Relaxed structures from a DFT study of B on Si's site next to Mg on Si's site in SiO2 (P3221)

They can include metastable forms, forms that only their symmetry keeps from distorting, and reference structures, such as a clean host or a free molecule. Many lattices were held, and may come from another functional. Learned potentials proposed many of the starting structures, and made any amorphous part.

A supercell with the defect (1 B, 1 Mg, 96 O and 46 Si atoms, net moment 1 μB), relaxed in HSE06:
144
Lattice="-12.2981 4.2602 0 -2.4596 -12.7805 0 7.3788 4.2602 10.8321" pbc="T T T"
Si -6.018 -10.506 0.046
Si -1.197 -2.001 0.017
Si -8.497 2.196 0.003
Si -8.644 -6.308 0.092
O -2.285 -6.005 0.632
O -7.048 2.432 0.645
O -12.013 2.469 0.609
O -4.569 -10.294 0.695
O -9.677 -1.756 0.701
O -4.658 -1.816 0.658
O -7.213 -5.994 0.758
Mg -13.423 -5.288 0.813
O -12.129 -2.688 1.034
O -4.721 -6.749 1.095
O -7.167 -2.466 1.107
O -9.542 1.743 1.137
O -9.66 -6.82 1.239
O -2.183 -2.505 1.193
O -4.581 1.738 1.182
O -2.101 -10.918 1.575
Si -1.249 -6.556 1.72
Si -6.131 -6.529 1.829
Si -3.652 -2.294 1.824
Si -8.6 -2.248 1.798
Si -6.042 1.948 1.812
Si -10.994 2.029 1.776
Si -3.619 -10.774 1.935
B -10.614 -6.72 2.195
O -1.755 -8.005 2.332
O -11.408 -7.791 2.44
O -9.079 -3.653 2.422
O -6.584 0.57 2.446
O -6.616 -7.926 2.464
O -4.162 -3.679 2.472
O 0.786 -3.595 2.462
O -1.792 0.629 2.502
O 1.417 -1.04 2.85
O -10.866 -5.531 2.857
O -1.037 -5.47 2.885
O -6.005 -5.449 3.023
O -3.616 -1.185 2.993
O -8.503 -1.14 2.965
O -5.997 3.067 2.976
O -3.769 -9.598 3.091
Si -9.96 4.344 3.537
Si -7.518 -8.582 3.628
Si -2.697 -8.527 3.609
Si -9.982 -4.348 3.556
Si -5.102 -4.271 3.643
Si -0.128 -4.318 3.573
Si -2.672 -0.053 3.646
Si -7.546 -0.01 3.607
O -3.469 -7.263 4.232
O -10.951 -3.258 4.244
O -8.465 1.151 4.235
O 1.411 1.182 4.245
O -8.471 -7.459 4.287
O -1.093 -3.236 4.269
O -6.069 -3.139 4.258
O -3.611 1.037 4.367
O -1.691 -9.116 4.725
O -9.025 -4.956 4.698
O 0.83 -4.986 4.682
O -1.684 -0.71 4.744
O -9.066 3.665 4.694
O -4.169 -4.834 4.838
O -6.626 -0.636 4.771
O -4.097 3.594 4.77
Si 1.319 -6.354 5.377
Si -8.533 -6.308 5.416
Si -3.606 -6.211 5.449
Si -1.144 -2.076 5.392
Si -6.097 -2.008 5.415
Si -8.537 2.306 5.364
Si 1.315 2.298 5.391
Si -3.628 2.215 5.462
O -9.53 -1.851 6.034
O -4.607 -1.793 5.994
O 0.312 -1.824 6.021
O -7.071 2.631 5.951
O 2.762 2.577 6.046
O -7.085 -6.054 6.072
O -2.169 -5.951 6.123
O -2.173 2.429 6.115
O 0.288 -6.78 6.541
O 2.772 -2.446 6.547
O 0.321 1.776 6.548
O -4.621 -6.768 6.585
O -7.056 -2.471 6.627
O -2.142 -2.548 6.569
O -4.659 1.803 6.626
O -7.096 6.043 6.581
Si -6.078 -6.526 7.236
Si -1.133 -6.497 7.237
Si -3.6 -2.245 7.163
Si 1.32 -2.241 7.214
Si -1.117 1.963 7.24
Si -6.154 2.07 7.16
Si 3.749 2.062 7.218
Si -8.527 -2.225 7.255
O -6.805 0.712 7.681
O -4.111 -3.614 7.85
O -1.676 -7.884 7.851
O -8.999 -3.619 7.917
O 0.796 -3.587 7.931
O -1.559 0.57 7.921
O 3.213 0.691 7.862
O -4.133 4.905 7.939
O -3.542 -1.096 8.283
O 1.348 -1.076 8.33
O -6.09 3.176 8.339
O -6.001 -5.354 8.368
O -1.012 -5.405 8.415
O 3.795 -5.342 8.382
O -1.043 3.089 8.392
O 3.834 3.185 8.37
Si 2.322 -8.481 9.049
Si -4.948 -4.327 8.996
Si -2.596 -0.018 9.006
Si -7.604 0.143 8.983
Si 2.261 0.063 9.002
Si -5.144 4.27 9.034
Si -0.123 4.25 9.015
Si -0.115 -4.246 9.091
O 3.649 -2.97 9.515
O -3.515 1.163 9.597
O 1.297 1.193 9.625
O 1.394 -7.331 9.679
O -1.099 5.35 9.665
O -6.076 5.414 9.672
O -1.108 -3.165 9.769
O -5.841 -3.109 9.828
O -4.036 -4.949 10.136
O -6.599 -0.182 10.131
O -1.823 -0.697 10.248
O 3.155 -0.522 10.212
O -4.27 3.6 10.219
O 5.669 3.645 10.224
O 0.826 3.687 10.19
O 0.823 -4.857 10.252
O -4.924 -2.419 10.494
Si 3.646 -1.957 10.763
Si -3.697 2.215 10.796
Si 1.27 2.275 10.822
